Relaxed surfaces of Ba3Nb2O8 (R-3m)

Miller indices refer to the conventional cell with roughly a = 6.0 Å, c = 21.2 Å. A slab's termination, or an adsorbate's site, needn't be the most stable one. Unless it was free, the lattice is the bulk crystal's, which may come from another functional.

A (10-11) slab (18 Ba, 12 Nb and 48 O atoms), relaxed in PBEsol with the first 28 atoms held:
78
Lattice="7.8648 0 0 -3.2719 11.1084 0 0 0 30.9636" pbc="T T F"
Ba 2.296 2.302 12.955
Ba 4.593 7.857 12.955
Ba 6.379 3.866 13.961
Ba 0.81 9.421 13.961
O 4.603 1.349 14.117
O -0.965 6.903 14.117
O -0.01 1.64 14.304
O 1.131 4.4 14.304
O 2.286 7.194 14.304
O 3.427 9.954 14.304
O 4.099 4.809 14.567
O -1.47 10.363 14.567
Nb 2.453 5.49 15.005
Nb -3.116 11.044 15.005
Nb 4.437 1.417 15.959
Nb -1.132 6.972 15.959
O 2.791 2.098 16.396
O 5.087 7.652 16.396
O 5.759 2.507 16.659
O -0.965 5.267 16.659
O 0.19 8.061 16.659
O 1.331 10.821 16.659
O 7.854 0.004 16.847
O 2.286 5.558 16.847
Ba 0.511 3.041 17.003
Ba 2.807 8.595 17.003
Ba 4.593 4.605 18.009
Ba -0.975 10.159 18.009
Ba 7.81 0.014 8.467
O 1.454 2.233 9.022
Ba -1.45 7.14 9.003
O -1.084 10.038 9.02
Ba 3.983 1.857 9.135
O 4.262 4.524 9.147
O -0.174 4.894 9.065
O 4.078 8.443 9.237
O 2.142 10.569 9.247
O 6.531 2.064 9.455
O 1.011 7.669 9.516
Nb 0.074 3.246 9.775
Nb 2.378 8.836 9.889
Nb -1.097 10.261 10.847
Nb 4.417 4.82 10.929
O -2.768 10.989 11.138
O 5.871 5.923 11.318
O 3.438 0.394 11.427
O 0.241 3.429 11.625
O 4.566 3.103 11.668
O 3.014 5.736 11.686
O -0.929 8.65 11.725
O 2.401 9.029 11.739
Ba 6.062 0.727 11.941
Ba 0.588 6.289 11.897
Ba 6.396 0.626 19.023
Ba 0.733 6.173 19.066
O 6.785 3.432 19.225
O 2.25 3.811 19.239
O -1.693 6.726 19.277
O 1.08 9.032 19.338
O 4.62 9.358 19.296
O 1.155 0.959 19.536
O 3.315 6.538 19.646
O 4.089 1.472 19.825
Nb 4.769 7.641 20.035
Nb 2.419 2.2 20.116
Nb -1.057 3.626 21.074
Nb 1.247 9.215 21.188
O 0.311 4.792 21.447
O 2.655 10.397 21.508
O 7.044 1.892 21.716
O 5.108 4.018 21.726
O 4.924 7.937 21.816
Ba -2.662 10.604 21.828
O 2.405 2.423 21.943
O 1.495 7.568 21.898
O -0.133 10.228 21.942
Ba 2.771 5.321 21.96
Ba 4.648 1.339 22.497

A (10-11) slab (9 Ba, 6 Nb and 24 O atoms), relaxed in PBEsol with the first 25 atoms held:
39
Lattice="6.0102 0 0 -3.0051 7.2681 0 0 0 33.6941" pbc="T T F"
Ba 3.005 3.175 12.799
O 0 2.496 12.955
O -1.512 5.389 13.142
O 1.512 5.389 13.142
O 3.005 0.708 13.405
Nb 0 6.195 13.843
Nb 0 2.316 14.797
O 0 0.535 15.234
O 1.512 3.121 15.497
O 4.498 3.121 15.497
O 0 6.014 15.685
Ba 3.005 5.336 15.841
Ba 3.005 1.243 16.847
Ba 0 4.417 17.853
O 3.005 3.739 18.009
O -1.493 6.632 18.197
O 1.493 6.632 18.197
O 0 1.95 18.46
Nb 0 0.169 18.898
Nb 3.005 3.558 19.851
O 3.005 1.778 20.289
O -1.493 4.364 20.552
O 1.493 4.364 20.552
O 3.005 7.257 20.74
Ba 0 6.578 20.895
O 3.005 1.392 8.127
Nb 3.005 1.168 9.854
O 0 6.627 10.397
Ba 0 4.058 10.639
O 1.567 2.095 10.689
O 4.443 2.095 10.689
Ba 0 0.225 11.861
Ba 0 2.26 21.833
O 1.567 0.39 23.005
O 4.443 0.39 23.005
Ba 3.005 5.695 23.055
O 3.005 3.126 23.297
Nb 3.005 1.317 23.84
O 3.005 1.094 25.567

A (01-15) slab (12 Ba, 8 Nb and 32 O atoms), relaxed in PBEsol with the first 20 atoms held:
52
Lattice="6.0102 0 0 3.0051 11.1835 0 0 0 28.3133" pbc="T T F"
O 3.005 3.126 11.983
Nb 6.01 7.942 12.421
Ba 6.01 3.557 12.529
Ba 3.005 5.769 12.499
Ba 3.005 10.254 12.514
Nb 3.005 1.384 12.607
O 6.01 6.2 13.046
O 1.493 1.094 13.635
O 4.517 1.094 13.635
O 6.01 9.099 13.843
O 3.005 7.372 14.47
O 1.493 4.193 14.678
O 4.517 4.193 14.678
O 3.005 10.272 15.268
Nb 3.005 3.904 15.706
Ba 6.01 1.731 15.784
Ba 6.01 6.217 15.799
Ba 6.01 10.703 15.814
Nb 3.005 8.529 15.892
O 3.005 2.162 16.331
O 6.01 4.312 8.012
O 1.586 1.143 8.397
O 4.424 1.143 8.397
O 6.01 7.372 8.626
Ba 6.01 10.171 9.057
Ba 3.005 3.18 9.167
Nb 6.01 0.799 9.251
Nb 6.01 5.601 9.255
Ba 3.005 7.556 9.435
O 3.005 10.124 9.507
O 1.561 5.308 10.255
O 4.449 5.308 10.255
O 6.01 1.608 10.907
O 3.005 0.109 11.274
O 4.459 8.212 11.44
O 7.561 8.212 11.44
O 4.556 8.26 16.873
O 7.464 8.26 16.873
O 3.005 5.179 17.039
O 6.01 3.679 17.406
O 4.566 11.163 18.058
O 7.454 11.163 18.058
O 6.01 6.347 18.806
Ba 6.01 8.915 18.878
Ba 3.005 2.108 19.146
Nb 6.01 4.489 19.062
Nb 3.005 10.871 19.058
Ba 3.005 6.3 19.256
O 3.005 9.099 19.687
O 1.586 4.144 19.917
O 4.424 4.144 19.917
O 6.01 0.976 20.301

A (01-12) slab (18 Ba, 12 Nb and 48 O atoms), relaxed in PBEsol with the first 30 atoms held:
78
Lattice="7.8648 0 0 0 12.0204 0 0 0 29.495" pbc="T T F"
O 2.106 0 12.253
O 2.106 6.01 12.253
O 6.734 3.005 12.571
O 6.734 9.015 12.571
Ba 7.354 0 12.888
Ba 7.354 6.01 12.888
O 3.766 3.005 13.057
O 3.766 9.015 13.057
Nb 5.412 3.005 13.866
Nb 5.412 9.015 13.866
O 0.965 1.493 14.574
O 0.965 4.517 14.574
O 0.965 7.504 14.574
O 0.965 10.527 14.574
Ba 3.272 0 14.747
Ba 3.272 6.01 14.747
O 5.579 1.493 14.921
O 5.579 4.517 14.921
O 5.579 7.504 14.921
O 5.579 10.527 14.921
Nb 1.132 3.005 15.629
Nb 1.132 9.015 15.629
O 2.777 3.005 16.438
O 2.777 9.015 16.438
Ba 7.055 0 16.607
Ba 7.055 6.01 16.607
O 7.675 3.005 16.924
O 7.675 9.015 16.924
O 4.438 0 17.242
O 4.438 6.01 17.242
O 0.632 5.375 7.697
O 0.633 11.386 7.697
Ba 1.63 3.146 8.352
Ba 1.629 9.156 8.352
O 5.681 5.441 8.751
O 5.682 11.453 8.752
Nb 7.405 5.925 9.06
Nb 7.406 11.935 9.061
O 7.639 1.758 9.505
O 7.637 7.769 9.501
O 3.133 1.651 10.001
O 3.053 4.448 10.011
O 3.133 7.661 10.001
O 3.053 10.458 10.011
Ba 5.472 3.247 10.235
Ba 5.473 9.257 10.235
O 7.851 4.76 10.453
O 7.851 10.769 10.452
Nb 3.372 0.037 10.903
Nb 3.372 6.048 10.903
O 5 5.934 11.761
O 5 11.944 11.761
Ba 1.524 3.071 11.921
Ba 1.524 9.082 11.923
Ba 5.018 3.075 17.57
Ba 5.021 9.083 17.575
O 1.544 5.931 17.728
O 1.543 11.948 17.739
Nb 3.174 0.039 18.594
Nb 3.17 6.049 18.591
O 6.557 4.755 19.046
O 6.561 10.777 19.041
Ba 1.072 3.249 19.26
Ba 1.072 9.259 19.26
O 3.415 1.653 19.494
O 3.491 4.45 19.484
O 3.407 7.664 19.491
O 3.492 10.459 19.485
O 6.781 1.76 20.007
O 6.762 7.77 19.979
Nb 7.005 5.93 20.43
Nb 7.006 11.934 20.441
O 0.868 5.458 20.732
O 0.863 11.443 20.752
Ba 4.921 3.152 21.141
Ba 4.91 9.154 21.145
O 5.919 5.382 21.799
O 5.91 11.381 21.799

A (11-23) slab (12 Ba, 8 Nb and 32 O atoms), relaxed in PBEsol with the first 24 atoms held:
52
Lattice="7.8648 0 0 2.2965 10.1535 0 0 0 28.5587" pbc="T T F"
O 3.262 9.946 12.056
O 6.734 4.708 12.347
Nb 3.428 8.119 12.297
O 7.875 9.787 12.364
O 3.766 4.485 12.779
Ba 3.272 1.039 12.897
O 5.074 7.747 13.015
O 0.965 2.444 13.43
O 2.106 7.523 13.447
Nb 5.412 4.112 13.497
O 5.579 2.285 13.738
Ba 7.354 7.231 14.01
Ba 7.055 0.183 14.548
O 8.83 5.129 14.821
Nb 1.132 3.302 15.062
O 5.579 4.97 15.129
O 6.734 10.045 15.112
O 3.766 9.821 15.543
Ba 3.272 6.375 15.662
O 2.777 2.929 15.78
O 7.675 2.706 16.212
O 8.83 7.781 16.195
Nb 5.412 9.449 16.262
O 5.579 7.621 16.503
O 2.945 1.722 8.107
Ba 3.811 10.019 9.188
O 3.02 4.611 9.38
Nb 3.315 2.795 9.529
O 9.049 9.808 9.741
O 5.985 9.414 10.18
O 5.037 2.8 10.299
Ba 5.29 5.666 10.371
O 1.961 2.217 10.697
O 3.323 7.228 10.688
Nb 7.698 8.973 10.696
O 7.754 7.115 10.889
Ba 7.166 1.815 11.39
Ba 1.563 5.16 11.55
Ba 4.981 2.254 17.008
Ba 7.242 5.599 17.169
O 6.655 0.299 17.669
O 3.221 0.186 17.871
O 4.582 5.197 17.862
Nb 9.007 8.595 17.863
Ba 1.253 1.748 18.188
O 1.506 4.614 18.259
O 2.856 8.154 18.379
O 7.656 7.76 18.817
Nb 3.228 4.619 19.029
O 3.524 2.803 19.179
Ba 5.029 7.549 19.371
O 3.598 5.692 20.452
